Relaxed surfaces of NiB (Cmcm)

Miller indices refer to the conventional cell with roughly a = 2.9 Å, b = 7.3 Å, c = 3.0 Å. A slab's termination, or an adsorbate's site, needn't be the most stable one. Unless it was free, the lattice is the bulk crystal's, which may come from another functional.

A (111) slab with S added as an adsorbate (B16Ni16S), relaxed in RPBE with the first 16 atoms held:
33
Lattice="2.8857 4.0762 0 -5.1005 4.0762 0 0 0 20.8186" pbc="T T F"
B -4.082 3.839 5.82
B -0.089 3.839 5.82
Ni 0.966 1.876 5.983
Ni -0.142 5.952 5.983
B -1.047 2.443 6.299
Ni -2.134 4.31 6.287
Ni 1.859 4.31 6.287
B -2.154 6.519 6.299
B -0.132 1.607 7.701
B -1.239 5.684 7.701
Ni -4.104 3.78 7.957
Ni -0.111 3.78 7.957
Ni -2.11 2.149 8.385
Ni -3.217 6.226 8.385
B -2.119 4.328 8.504
B 1.874 4.328 8.504
B -1.206 3.48 9.806
B -2.295 7.569 9.823
Ni -0.107 1.58 9.929
Ni -1.218 5.652 9.971
Ni 0.791 4.028 10.333
Ni -3.21 4.014 10.407
B -2.107 2.127 10.592
B -3.189 6.211 10.595
B -1.179 1.303 11.943
B -2.294 5.367 11.94
Ni -1.169 3.499 11.961
Ni -2.334 7.567 12.079
Ni 0.785 1.911 12.283
Ni -0.283 5.887 12.398
B 0.738 3.994 12.487
B -3.133 4.132 12.738
S -3.952 3.221 14.036
